Relaxed structures from a DFT study of Ge on Se's site in free-standing monolayer 2H-MoSe2

They can include metastable forms and reference structures, such as a clean host or a free molecule. Learned potentials proposed many of the starting structures, and made any amorphous part.

A slab (GeMo36Se71, net moment 2 μB), relaxed in HSE06:
108
Lattice="19.6876 0 0 -9.8438 17.05 0 0 0 19" pbc="T T F"
Se -0.001 1.894 7.629
Se 3.289 1.897 7.695
Se 6.565 1.896 7.749
Se 13.12 1.896 7.749
Se 16.396 1.897 7.695
Se -1.65 4.742 7.695
Se 1.647 4.742 7.695
Se 4.924 4.737 7.747
Se 14.761 4.737 7.747
Se -3.286 7.578 7.749
Se -0.001 7.582 7.741
Se 3.284 7.579 7.749
Se -6.564 13.256 7.749
Se 6.562 13.256 7.749
Se 9.843 13.256 7.747
Se -8.203 16.092 7.696
Se -4.919 16.099 7.741
Se 4.917 16.1 7.741
Se 8.201 16.092 7.696
Se 9.843 1.896 7.761
Se 8.204 4.736 7.761
Se 11.482 4.737 7.761
Se 6.563 7.578 7.761
Se 9.843 7.577 7.766
Se 13.122 7.578 7.762
Se -4.925 10.417 7.761
Se -1.643 10.42 7.754
Se 1.64 10.42 7.754
Se 4.923 10.417 7.761
Se 8.202 10.417 7.761
Se 11.483 10.417 7.762
Se -3.282 13.258 7.754
Se -0.001 13.26 7.757
Se 3.279 13.258 7.754
Se -1.64 16.102 7.754
Se 1.637 16.102 7.754
Mo -0.001 0.048 9.302
Mo -1.6 2.817 9.302
Mo 1.597 2.816 9.302
Mo 3.258 0.012 9.361
Mo 6.557 0.002 9.397
Mo 9.843 -0.001 9.407
Mo 13.128 0.002 9.397
Mo 16.428 0.012 9.361
Mo 4.905 2.837 9.384
Mo 8.197 2.841 9.409
Mo 11.488 2.841 9.409
Mo 14.78 2.837 9.384
Mo -3.271 5.67 9.384
Mo -0.001 5.656 9.361
Mo 3.269 5.671 9.384
Mo 6.559 5.681 9.407
Mo 9.843 5.681 9.414
Mo 13.127 5.681 9.408
Mo -4.921 8.52 9.409
Mo -1.642 8.519 9.397
Mo 1.64 8.519 9.397
Mo 4.918 8.52 9.409
Mo 8.201 8.525 9.414
Mo 11.484 8.525 9.415
Mo -6.566 11.37 9.409
Mo -3.282 11.366 9.407
Mo -0.001 11.363 9.405
Mo 3.28 11.366 9.407
Mo 6.564 11.37 9.409
Mo 9.843 11.369 9.408
Mo -8.209 14.223 9.384
Mo -4.928 14.21 9.397
Mo -1.644 14.209 9.405
Mo 1.642 14.209 9.405
Mo 4.925 14.21 9.397
Mo 8.207 14.223 9.384
Se 3.211 1.894 11.009
Se 6.539 1.894 11.047
Se 13.146 1.894 11.047
Se 16.474 1.894 11.009
Se -1.607 4.675 11.01
Se 1.605 4.675 11.009
Se 4.903 4.725 11.041
Se 14.782 4.725 11.041
Se -0.001 7.547 11.03
Se -3.272 7.557 11.048
Se 3.269 7.558 11.047
Se -6.575 13.279 11.047
Se 6.572 13.279 11.047
Se 9.842 13.281 11.041
Se -4.949 16.117 11.03
Se 4.947 16.117 11.029
Se -8.239 16.162 11.01
Se 8.237 16.162 11.01
Se 9.843 1.893 11.057
Se 8.196 4.733 11.061
Se 11.489 4.732 11.061
Se 6.556 7.573 11.061
Se 9.843 7.577 11.065
Se 13.129 7.573 11.061
Se -4.923 10.419 11.058
Se -1.641 10.411 11.053
Se 1.639 10.411 11.053
Se 4.92 10.419 11.057
Se 8.202 10.425 11.061
Se 11.483 10.425 11.061
Se -3.289 13.265 11.053
Se -0.001 13.26 11.054
Se 3.287 13.265 11.053
Se -1.649 16.105 11.053
Se 1.647 16.105 11.053
Ge -0.001 1.893 11.371

A slab (GeMo36Se71, charge -1, net moment 1 μB), relaxed in HSE06:
108
Lattice="19.6876 0 0 -9.8438 17.05 0 0 0 19" pbc="T T F"
Se 3.309 1.879 7.834
Se 16.38 1.879 7.834
Se -1.64 4.767 7.834
Se 1.642 4.767 7.834
Se -8.176 16.087 7.834
Se 8.177 16.087 7.834
Se 0.001 1.894 7.878
Se 6.572 1.89 7.859
Se 9.845 1.891 7.865
Se 13.117 1.89 7.859
Se 4.922 4.736 7.86
Se 8.204 4.734 7.864
Se 11.485 4.734 7.864
Se 14.767 4.736 7.861
Se -3.281 7.588 7.859
Se 0.001 7.588 7.86
Se 3.282 7.588 7.859
Se 6.562 7.579 7.864
Se 9.845 7.578 7.866
Se 13.127 7.579 7.864
Se -4.919 10.421 7.865
Se -1.639 10.424 7.864
Se 1.64 10.424 7.864
Se 4.92 10.421 7.865
Se 8.202 10.42 7.864
Se 11.487 10.42 7.864
Se -6.553 13.255 7.859
Se -3.276 13.259 7.864
Se 0.001 13.261 7.866
Se 3.277 13.259 7.864
Se 6.555 13.255 7.859
Se 9.845 13.261 7.86
Se -4.912 16.097 7.86
Se -1.636 16.099 7.864
Se 1.638 16.099 7.864
Se 4.914 16.097 7.86
Mo 4.93 2.832 9.501
Mo 8.205 2.839 9.513
Mo 11.484 2.839 9.514
Mo 14.759 2.832 9.501
Mo 1.688 2.868 9.471
Mo 18.001 2.868 9.471
Mo -3.276 5.694 9.501
Mo 0.001 5.691 9.501
Mo 3.278 5.694 9.501
Mo 6.564 5.683 9.511
Mo 9.845 5.682 9.514
Mo 13.126 5.683 9.511
Mo -4.92 8.527 9.514
Mo -1.641 8.532 9.511
Mo 1.642 8.532 9.511
Mo 4.921 8.527 9.513
Mo 8.203 8.526 9.514
Mo 11.486 8.526 9.514
Mo -6.559 11.367 9.513
Mo -3.278 11.368 9.515
Mo 0.001 11.368 9.516
Mo 3.279 11.368 9.515
Mo 6.561 11.367 9.513
Mo 9.845 11.366 9.511
Mo -8.191 14.206 9.501
Mo -4.915 14.204 9.511
Mo -1.638 14.207 9.516
Mo 1.64 14.207 9.516
Mo 4.917 14.204 9.511
Mo 8.192 14.207 9.501
Mo -6.555 17.046 9.501
Mo -3.274 17.047 9.511
Mo 0.001 17.046 9.515
Mo 3.275 17.047 9.511
Mo 6.556 17.046 9.501
Mo 9.845 16.996 9.47
Ge 0 1.894 11.071
Se 4.915 4.731 11.149
Se 14.774 4.731 11.149
Se 9.845 13.27 11.149
Se 3.273 1.893 11.151
Se 6.561 1.892 11.16
Se 9.845 1.893 11.164
Se 13.128 1.892 11.161
Se 16.416 1.893 11.151
Se -1.634 4.729 11.151
Se 1.636 4.729 11.151
Se 8.201 4.735 11.162
Se 11.488 4.735 11.162
Se -3.277 7.577 11.161
Se 0.001 7.577 11.156
Se 3.279 7.577 11.16
Se 6.561 7.576 11.162
Se 9.844 7.578 11.162
Se 13.128 7.576 11.162
Se -4.92 10.42 11.164
Se -1.639 10.42 11.165
Se 1.641 10.42 11.165
Se 4.921 10.42 11.164
Se 8.204 10.422 11.162
Se 11.485 10.422 11.162
Se -6.561 13.264 11.161
Se -3.28 13.261 11.165
Se 0.001 13.261 11.166
Se 3.281 13.261 11.165
Se 6.562 13.264 11.161
Se -8.205 16.111 11.151
Se -4.921 16.103 11.155
Se -1.64 16.102 11.165
Se 1.641 16.102 11.165
Se 4.923 16.103 11.156
Se 8.207 16.111 11.151

A slab (GeMo36Se71, charge -2), relaxed in HSE06:
108
Lattice="19.6876 0 0 -9.8438 17.05 0 0 0 19" pbc="T T F"
Se 0 1.894 7.758
Se 3.297 1.878 7.777
Se 6.568 1.888 7.809
Se 9.844 1.891 7.819
Se 13.12 1.888 7.809
Se 16.391 1.878 7.778
Se 4.919 4.734 7.806
Se 8.203 4.733 7.819
Se 11.485 4.733 7.819
Se 14.769 4.734 7.806
Se -1.634 4.758 7.777
Se 1.634 4.757 7.778
Se -3.278 7.585 7.809
Se 0 7.591 7.803
Se 3.279 7.585 7.809
Se 6.56 7.579 7.819
Se 9.844 7.578 7.822
Se 13.128 7.579 7.819
Se -4.918 10.421 7.819
Se -1.639 10.426 7.816
Se 1.639 10.426 7.816
Se 4.919 10.421 7.819
Se 8.201 10.421 7.819
Se 11.487 10.421 7.819
Se -6.554 13.26 7.809
Se -3.275 13.259 7.816
Se 0 13.261 7.818
Se 3.275 13.259 7.816
Se 6.555 13.259 7.809
Se 9.844 13.264 7.806
Se -8.181 16.098 7.778
Se -4.91 16.096 7.803
Se -1.636 16.098 7.816
Se 1.636 16.098 7.816
Se 4.91 16.096 7.803
Se 8.181 16.097 7.778
Mo 0 0.008 9.396
Mo -1.633 2.838 9.396
Mo 1.634 2.837 9.396
Mo 4.921 2.834 9.444
Mo 14.768 2.834 9.444
Mo -3.273 5.686 9.445
Mo 0 5.694 9.44
Mo 3.274 5.686 9.444
Mo -8.197 14.213 9.445
Mo 8.197 14.213 9.444
Mo -6.552 17.045 9.44
Mo 6.553 17.044 9.44
Mo 8.202 2.836 9.465
Mo 11.486 2.836 9.465
Mo 6.559 5.681 9.462
Mo 9.844 5.681 9.468
Mo 13.129 5.681 9.462
Mo -4.917 8.526 9.465
Mo -1.638 8.532 9.459
Mo 1.638 8.532 9.459
Mo 4.917 8.526 9.465
Mo 8.201 8.526 9.468
Mo 11.487 8.526 9.468
Mo -6.558 11.37 9.465
Mo -3.277 11.369 9.467
Mo 0 11.37 9.468
Mo 3.278 11.369 9.467
Mo 6.559 11.37 9.465
Mo 9.844 11.371 9.462
Mo -4.914 14.207 9.46
Mo -1.638 14.207 9.468
Mo 1.638 14.207 9.468
Mo 4.915 14.207 9.46
Mo -3.276 17.044 9.46
Mo 0 17.045 9.467
Mo 3.277 17.044 9.46
Se 3.235 1.894 11.082
Se 6.547 1.891 11.107
Se 9.844 1.892 11.115
Se 13.141 1.891 11.107
Se 16.454 1.894 11.081
Se -1.617 4.696 11.082
Se 1.617 4.696 11.081
Se 4.902 4.724 11.095
Se 8.197 4.732 11.113
Se 11.491 4.732 11.113
Se 14.786 4.724 11.095
Se -3.27 7.566 11.107
Se 0 7.569 11.103
Se 3.27 7.566 11.107
Se 6.556 7.574 11.113
Se 9.844 7.578 11.115
Se 13.132 7.574 11.113
Se -4.919 10.421 11.115
Se -1.639 10.418 11.116
Se 1.639 10.418 11.116
Se 4.92 10.421 11.115
Se 8.203 10.427 11.113
Se 11.485 10.427 11.113
Se -6.567 13.276 11.107
Se -3.282 13.263 11.116
Se 0 13.261 11.119
Se 3.282 13.263 11.116
Se 6.567 13.276 11.107
Se 9.844 13.285 11.095
Se -8.226 16.143 11.081
Se -4.929 16.107 11.103
Se -1.643 16.102 11.116
Se 1.643 16.102 11.116
Se 4.929 16.107 11.103
Se 8.226 16.143 11.082
Ge 0 1.894 11.242

A slab (GeMo36Se71, charge +2), relaxed in rev-vdW-DF2:
108
Lattice="19.8217 0 0 -9.9108 17.1661 0 0 0 19" pbc="T T F"
Se -0.001 1.907 7.453
Se 3.296 1.938 7.573
Se 6.606 1.918 7.638
Se 13.211 1.92 7.646
Se 16.511 1.926 7.584
Se -1.668 4.749 7.577
Se 1.675 4.747 7.572
Se 4.962 4.772 7.636
Se 14.856 4.771 7.642
Se -3.313 7.623 7.639
Se 0.002 7.622 7.629
Se 3.313 7.623 7.638
Se -1.656 10.485 7.642
Se 1.656 10.487 7.642
Se -6.618 13.347 7.64
Se 3.309 13.349 7.646
Se 6.616 13.342 7.646
Se 9.908 13.342 7.642
Se -3.31 13.351 7.642
Se 0.001 13.352 7.647
Se -8.284 16.208 7.578
Se -4.961 16.218 7.63
Se -1.653 16.218 7.642
Se 1.653 16.218 7.646
Se 4.957 16.213 7.642
Se 8.273 16.197 7.585
Se 9.909 1.915 7.653
Se 8.261 4.772 7.651
Se 11.558 4.772 7.654
Se 6.611 7.629 7.652
Se 9.909 7.629 7.658
Se 13.208 7.629 7.653
Se -4.963 10.486 7.652
Se 4.961 10.486 7.653
Se 8.26 10.484 7.654
Se 11.559 10.485 7.653
Mo -0.017 0.108 9.197
Mo -1.568 2.793 9.195
Mo 1.579 2.819 9.198
Mo 3.248 0.035 9.258
Mo 6.596 0.012 9.308
Mo 9.91 0.004 9.321
Mo 13.223 0.012 9.317
Mo 16.569 0.029 9.271
Mo 4.927 2.86 9.301
Mo 8.251 2.866 9.325
Mo 11.565 2.867 9.329
Mo 14.889 2.861 9.308
Mo -3.286 5.695 9.3
Mo 0.002 5.656 9.257
Mo 3.289 5.698 9.301
Mo 6.605 5.721 9.323
Mo 9.909 5.722 9.332
Mo 13.212 5.722 9.327
Mo -1.654 8.565 9.307
Mo 1.656 8.567 9.308
Mo 4.955 8.573 9.325
Mo 8.258 8.581 9.333
Mo 11.561 8.582 9.332
Mo 14.865 8.573 9.325
Mo -3.307 11.442 9.318
Mo 0 11.436 9.315
Mo 3.307 11.441 9.321
Mo 6.614 11.444 9.33
Mo 9.91 11.442 9.327
Mo 13.205 11.448 9.326
Mo -8.274 14.334 9.3
Mo -4.972 14.313 9.308
Mo -1.659 14.309 9.315
Mo 1.659 14.309 9.319
Mo 4.97 14.307 9.317
Mo 8.27 14.325 9.309
Se 3.202 1.914 10.929
Se -1.599 4.682 10.931
Se 1.606 4.677 10.929
Se -8.308 16.302 10.932
Se 6.58 1.91 10.985
Se 9.905 1.909 10.998
Se 13.231 1.912 10.992
Se 16.59 1.896 10.964
Se 4.941 4.76 10.982
Se 8.252 4.766 11.004
Se 11.563 4.769 11.007
Se 14.878 4.768 10.984
Se -3.291 7.603 10.985
Se 0.003 7.574 10.955
Se 3.292 7.605 10.985
Se 6.602 7.624 11.004
Se 9.909 7.628 11.008
Se 13.216 7.628 11.005
Se -4.956 10.49 10.995
Se -1.651 10.476 10.986
Se 1.65 10.476 10.988
Se 4.954 10.485 10.998
Se 8.26 10.49 11.007
Se 11.562 10.493 11.006
Se -6.624 13.375 10.986
Se -3.316 13.359 10.986
Se -0.002 13.35 10.986
Se 3.311 13.355 10.992
Se 6.62 13.364 10.992
Se 9.916 13.362 10.985
Se -5.002 16.243 10.955
Se -1.665 16.218 10.988
Se 1.658 16.217 10.992
Se 4.989 16.232 10.967
Se 8.285 16.28 10.964
Ge -0.459 1.642 11.547

A slab (GeMo36Se71, charge +1, net moment 1 μB), relaxed in rev-vdW-DF2:
108
Lattice="19.8217 0 0 -9.9108 17.1661 0 0 0 19" pbc="T T F"
Se -0.016 1.901 7.544
Se -1.676 4.779 7.637
Se -8.263 16.186 7.636
Se 3.295 1.924 7.662
Se 6.605 1.915 7.718
Se 9.909 1.913 7.732
Se 13.213 1.915 7.718
Se 16.518 1.924 7.661
Se 1.658 4.747 7.668
Se 4.952 4.767 7.723
Se 8.254 4.77 7.733
Se 11.554 4.77 7.727
Se 14.853 4.774 7.706
Se -3.314 7.639 7.702
Se 0.001 7.634 7.703
Se 3.308 7.621 7.722
Se 6.605 7.626 7.735
Se 9.903 7.627 7.734
Se 13.205 7.631 7.72
Se -4.958 10.489 7.717
Se -1.649 10.494 7.712
Se 1.66 10.49 7.722
Se 4.96 10.486 7.736
Se 8.255 10.484 7.73
Se 11.558 10.484 7.721
Se -6.604 13.338 7.702
Se -3.298 13.35 7.711
Se 6.616 13.349 7.722
Se 9.909 13.34 7.71
Se 0.008 13.354 7.723
Se 3.313 13.352 7.726
Se -4.949 16.209 7.699
Se -1.646 16.217 7.718
Se 1.658 16.218 7.724
Se 4.965 16.218 7.718
Se 8.277 16.21 7.666
Mo 3.259 0.008 9.332
Mo 16.565 0.032 9.35
Mo 0.057 0.072 9.276
Mo 1.545 2.783 9.278
Mo -1.577 2.869 9.277
Mo -0.019 5.678 9.336
Mo 6.601 0.004 9.384
Mo 9.913 0.002 9.398
Mo 13.228 0.01 9.392
Mo 4.923 2.85 9.38
Mo 8.249 2.863 9.404
Mo 11.568 2.865 9.402
Mo 14.889 2.866 9.372
Mo -3.295 5.718 9.362
Mo 3.278 5.695 9.383
Mo 6.599 5.717 9.406
Mo 9.906 5.72 9.408
Mo 13.211 5.725 9.393
Mo -1.658 8.577 9.377
Mo 1.651 8.573 9.388
Mo 4.951 8.572 9.407
Mo 8.255 8.581 9.409
Mo 11.56 8.583 9.401
Mo 14.864 8.58 9.389
Mo -3.303 11.444 9.387
Mo 0.002 11.44 9.391
Mo 3.307 11.444 9.401
Mo 6.614 11.448 9.406
Mo 9.912 11.442 9.395
Mo 13.21 11.444 9.389
Mo -8.256 14.318 9.363
Mo -4.962 14.302 9.375
Mo -1.653 14.308 9.39
Mo 1.661 14.31 9.397
Mo 4.971 14.313 9.394
Mo 8.277 14.327 9.377
Se 3.204 1.885 11.011
Se 16.613 1.929 11.011
Se -1.629 4.725 11.018
Se 1.581 4.679 11.008
Se 14.88 4.769 11.048
Se -0.007 7.589 11.032
Se -4.991 16.226 11.028
Se 5 16.24 11.043
Se -8.278 16.259 11.018
Se 8.329 16.297 11.009
Se 6.579 1.903 11.063
Se 9.911 1.908 11.073
Se 13.243 1.915 11.062
Se 4.931 4.752 11.062
Se 8.251 4.765 11.081
Se 11.567 4.769 11.076
Se -3.298 7.616 11.051
Se 3.284 7.603 11.066
Se 6.6 7.623 11.083
Se 9.911 7.629 11.08
Se 13.218 7.629 11.07
Se -4.955 10.491 11.061
Se -1.652 10.481 11.058
Se 1.649 10.481 11.066
Se 4.956 10.49 11.076
Se 8.263 10.495 11.079
Se 11.565 10.494 11.071
Se -6.614 13.364 11.051
Se -3.311 13.355 11.057
Se 0.001 13.352 11.063
Se 3.316 13.36 11.07
Se 6.63 13.376 11.066
Se 9.921 13.367 11.05
Se -1.66 16.215 11.063
Se 1.665 16.219 11.068
Ge -0.039 1.896 11.456

A slab (GeMo36Se71), relaxed in rev-vdW-DF2:
108
Lattice="19.8217 0 0 -9.9108 17.1661 0 0 0 19" pbc="T T F"
Se 3.352 1.898 7.806
Se 6.627 1.904 7.824
Se 9.911 1.905 7.83
Se 13.195 1.904 7.824
Se 16.47 1.898 7.805
Se -1.668 4.815 7.805
Se 1.668 4.815 7.806
Se 4.961 4.772 7.838
Se 8.262 4.769 7.827
Se 11.559 4.769 7.827
Se 14.861 4.772 7.838
Se -3.31 7.648 7.824
Se 0 7.633 7.84
Se 3.31 7.648 7.824
Se 6.609 7.632 7.827
Se 9.911 7.63 7.829
Se 13.212 7.632 7.827
Se -4.953 10.492 7.83
Se -1.651 10.495 7.828
Se 1.651 10.495 7.828
Se 4.953 10.492 7.829
Se 8.258 10.488 7.827
Se 11.563 10.488 7.827
Se -6.594 13.336 7.824
Se 6.594 13.336 7.824
Se 9.911 13.345 7.838
Se -3.3 13.35 7.828
Se 0 13.352 7.831
Se 3.299 13.35 7.828
Se -8.227 16.176 7.806
Se -4.952 16.211 7.84
Se -1.649 16.21 7.828
Se 1.648 16.21 7.828
Se 4.952 16.211 7.84
Se 8.227 16.175 7.805
Se 0 1.907 7.985
Mo 3.3 0.003 9.508
Mo 6.619 0.002 9.504
Mo 13.202 0.002 9.503
Mo 16.522 0.002 9.507
Mo 4.983 2.846 9.5
Mo 14.838 2.846 9.5
Mo 1.801 2.948 9.494
Mo 8.265 2.862 9.503
Mo 11.557 2.862 9.503
Mo 18.02 2.947 9.493
Mo 0 5.718 9.507
Mo 6.616 5.727 9.501
Mo 9.911 5.721 9.501
Mo 13.206 5.727 9.501
Mo -3.305 5.754 9.5
Mo 3.305 5.754 9.5
Mo -4.959 8.588 9.503
Mo -1.66 8.593 9.503
Mo 1.66 8.593 9.503
Mo 4.958 8.588 9.502
Mo 8.258 8.584 9.501
Mo 11.563 8.584 9.501
Mo -6.605 11.439 9.503
Mo -3.301 11.446 9.503
Mo 0 11.445 9.503
Mo 3.3 11.446 9.503
Mo 6.604 11.439 9.502
Mo 9.911 11.434 9.501
Mo -8.232 14.288 9.5
Mo -4.951 14.293 9.504
Mo -1.651 14.305 9.503
Mo 1.651 14.305 9.503
Mo 4.951 14.293 9.503
Mo 8.232 14.288 9.5
Mo 9.911 16.994 9.494
Mo 0 17.163 9.503
Ge 0 1.908 10.8
Se 3.346 1.905 11.195
Se 6.626 1.905 11.182
Se 9.911 1.906 11.176
Se 13.196 1.905 11.181
Se 16.476 1.905 11.194
Se -1.671 4.806 11.194
Se 1.67 4.807 11.194
Se 4.963 4.773 11.164
Se 8.262 4.77 11.175
Se 11.559 4.77 11.175
Se 14.858 4.773 11.163
Se -3.311 7.647 11.181
Se 0 7.638 11.169
Se 3.31 7.647 11.181
Se 6.61 7.632 11.175
Se 9.911 7.63 11.172
Se 13.211 7.632 11.175
Se -4.954 10.491 11.176
Se -1.651 10.495 11.178
Se 1.651 10.495 11.178
Se 4.954 10.492 11.175
Se 8.259 10.487 11.175
Se 11.563 10.487 11.175
Se -6.596 13.337 11.182
Se -3.299 13.35 11.178
Se 6.595 13.337 11.181
Se 9.91 13.342 11.164
Se 0 13.351 11.175
Se 3.299 13.35 11.178
Se -8.236 16.177 11.195
Se -4.949 16.209 11.169
Se -1.648 16.21 11.178
Se 1.648 16.21 11.178
Se 4.949 16.209 11.168
Se 8.235 16.177 11.194

A slab (GeMo36Se71, charge -1, net moment 1 μB), relaxed in rev-vdW-DF2:
108
Lattice="19.8217 0 0 -9.9108 17.1661 0 0 0 19" pbc="T T F"
Se 3.325 1.893 7.818
Se 6.614 1.902 7.837
Se 9.91 1.904 7.84
Se 13.207 1.902 7.833
Se 16.497 1.893 7.814
Se -1.65 4.794 7.815
Se 1.649 4.794 7.818
Se 4.952 4.766 7.838
Se 8.258 4.766 7.84
Se 11.562 4.766 7.838
Se 14.868 4.767 7.835
Se -3.303 7.638 7.833
Se 0 7.639 7.835
Se 3.303 7.637 7.835
Se 6.605 7.629 7.84
Se 9.91 7.629 7.841
Se 13.216 7.63 7.838
Se -4.953 10.492 7.839
Se -1.651 10.496 7.837
Se 1.651 10.495 7.837
Se 4.953 10.491 7.839
Se 8.258 10.491 7.839
Se 11.564 10.492 7.839
Se -6.599 13.348 7.836
Se 3.299 13.35 7.836
Se 6.6 13.347 7.833
Se -3.3 13.35 7.838
Se -0.001 13.351 7.839
Se 9.911 13.355 7.836
Se -8.235 16.202 7.819
Se -4.948 16.208 7.837
Se -1.649 16.209 7.839
Se 1.647 16.209 7.837
Se 4.947 16.207 7.833
Se 8.236 16.201 7.816
Se 0 1.907 7.859
Mo 1.692 2.884 9.481
Mo 4.962 2.852 9.504
Mo 8.26 2.858 9.512
Mo 11.562 2.858 9.51
Mo 14.86 2.852 9.499
Mo 18.129 2.885 9.478
Mo -3.3 5.732 9.5
Mo -0.001 5.734 9.504
Mo 3.298 5.732 9.502
Mo 6.606 5.721 9.509
Mo 9.91 5.72 9.511
Mo 13.215 5.722 9.507
Mo -4.953 8.585 9.51
Mo -1.652 8.591 9.508
Mo 1.652 8.591 9.509
Mo 4.953 8.586 9.511
Mo 8.257 8.584 9.511
Mo 11.564 8.584 9.51
Mo -6.604 11.445 9.511
Mo -3.301 11.446 9.512
Mo 0 11.446 9.512
Mo 3.301 11.446 9.511
Mo 6.604 11.444 9.51
Mo 9.91 11.445 9.508
Mo -8.248 14.304 9.502
Mo -4.949 14.301 9.511
Mo -1.65 14.304 9.513
Mo 1.65 14.303 9.511
Mo 4.949 14.301 9.507
Mo 8.248 14.304 9.501
Mo 9.91 17.119 9.48
Mo -6.597 17.161 9.506
Mo -3.297 17.162 9.511
Mo 0 17.162 9.512
Mo 3.297 17.162 9.507
Mo 6.598 17.161 9.502
Ge -0.001 1.907 11.108
Se 3.296 1.904 11.179
Se 6.606 1.904 11.183
Se 9.912 1.905 11.183
Se 13.217 1.904 11.179
Se 16.524 1.903 11.174
Se -1.646 4.765 11.175
Se 1.644 4.765 11.176
Se 4.947 4.764 11.173
Se 8.256 4.767 11.182
Se 11.565 4.766 11.18
Se 14.874 4.763 11.169
Se -3.3 7.629 11.18
Se 0 7.634 11.178
Se 3.3 7.63 11.181
Se 6.605 7.628 11.182
Se 9.911 7.629 11.181
Se 13.217 7.628 11.18
Se -4.954 10.491 11.183
Se -1.651 10.492 11.184
Se 1.651 10.493 11.184
Se 4.954 10.492 11.183
Se 8.258 10.493 11.181
Se 11.562 10.493 11.181
Se -6.606 13.354 11.182
Se -3.301 13.351 11.186
Se 0.001 13.351 11.185
Se 3.302 13.351 11.183
Se 6.605 13.354 11.18
Se 9.91 13.361 11.172
Se -8.26 16.221 11.176
Se -4.953 16.21 11.181
Se -1.65 16.21 11.185
Se 1.651 16.21 11.184
Se 4.952 16.21 11.177
Se 8.257 16.22 11.175

A slab (GeMo36Se71, charge -2), relaxed in rev-vdW-DF2:
108
Lattice="19.8217 0 0 -9.9108 17.1661 0 0 0 19" pbc="T T F"
Se 0 1.907 7.732
Se 3.314 1.893 7.755
Se 6.611 1.9 7.781
Se 9.91 1.903 7.788
Se 13.211 1.9 7.777
Se 16.509 1.893 7.752
Se -1.645 4.785 7.752
Se 1.644 4.783 7.755
Se 4.95 4.765 7.778
Se 8.257 4.764 7.79
Se 11.563 4.765 7.789
Se 14.87 4.766 7.775
Se -3.3 7.637 7.778
Se 0 7.643 7.77
Se 3.299 7.635 7.779
Se 6.603 7.63 7.79
Se 9.91 7.629 7.793
Se 13.218 7.631 7.789
Se -4.952 10.493 7.788
Se -1.65 10.497 7.783
Se 1.65 10.497 7.783
Se 4.952 10.492 7.787
Se 8.257 10.493 7.789
Se 11.565 10.494 7.79
Se 3.297 13.35 7.783
Se -6.599 13.352 7.781
Se -3.298 13.351 7.785
Se -0.001 13.352 7.786
Se 6.6 13.351 7.779
Se 9.911 13.357 7.777
Se -8.241 16.211 7.757
Se -4.945 16.206 7.773
Se -1.648 16.207 7.785
Se 1.646 16.207 7.783
Se 4.944 16.205 7.77
Se 8.242 16.21 7.753
Mo -0.002 0.017 9.4
Mo -1.637 2.854 9.398
Mo 1.637 2.851 9.4
Mo 4.953 2.853 9.441
Mo 14.869 2.852 9.436
Mo -3.296 5.725 9.436
Mo -0.002 5.737 9.434
Mo 3.294 5.724 9.439
Mo -8.253 14.312 9.44
Mo 8.253 14.312 9.439
Mo -6.594 17.16 9.438
Mo 3.299 17.158 9.45
Mo 6.596 17.158 9.433
Mo 8.258 2.854 9.459
Mo 11.565 2.854 9.456
Mo 6.601 5.718 9.455
Mo 9.91 5.719 9.461
Mo 13.22 5.719 9.453
Mo -4.949 8.585 9.457
Mo -1.648 8.591 9.45
Mo 1.647 8.591 9.451
Mo 4.948 8.585 9.458
Mo 8.256 8.585 9.461
Mo 11.565 8.585 9.461
Mo -6.602 11.449 9.458
Mo -3.299 11.447 9.459
Mo 0 11.448 9.458
Mo 3.299 11.447 9.458
Mo 6.602 11.449 9.457
Mo 9.91 11.451 9.455
Mo -4.947 14.305 9.453
Mo -1.648 14.303 9.459
Mo 1.648 14.303 9.458
Mo 4.946 14.305 9.45
Mo -3.299 17.158 9.453
Mo 0 17.161 9.458
Se 3.256 1.906 11.103
Se 6.592 1.902 11.124
Se 9.912 1.903 11.129
Se 13.231 1.902 11.12
Se 16.565 1.905 11.097
Se -1.627 4.73 11.099
Se 1.624 4.729 11.099
Se 4.933 4.757 11.113
Se 8.252 4.764 11.128
Se 11.57 4.763 11.126
Se 14.887 4.756 11.11
Se -3.291 7.618 11.12
Se 0 7.624 11.119
Se 3.29 7.619 11.122
Se 6.599 7.626 11.128
Se 9.911 7.629 11.13
Se 13.222 7.625 11.127
Se -4.952 10.492 11.129
Se -1.65 10.489 11.129
Se 1.65 10.49 11.129
Se 4.952 10.492 11.129
Se 8.258 10.499 11.128
Se 11.563 10.499 11.128
Se -6.61 13.368 11.123
Se -3.303 13.353 11.13
Se 0.001 13.351 11.133
Se 3.303 13.354 11.129
Se 6.61 13.368 11.121
Se 9.91 13.376 11.113
Se -4.961 16.215 11.122
Se -1.653 16.211 11.13
Se 1.654 16.211 11.128
Se 4.961 16.215 11.118
Se -8.282 16.255 11.1
Se 8.279 16.254 11.1
Ge -0.002 1.907 11.268
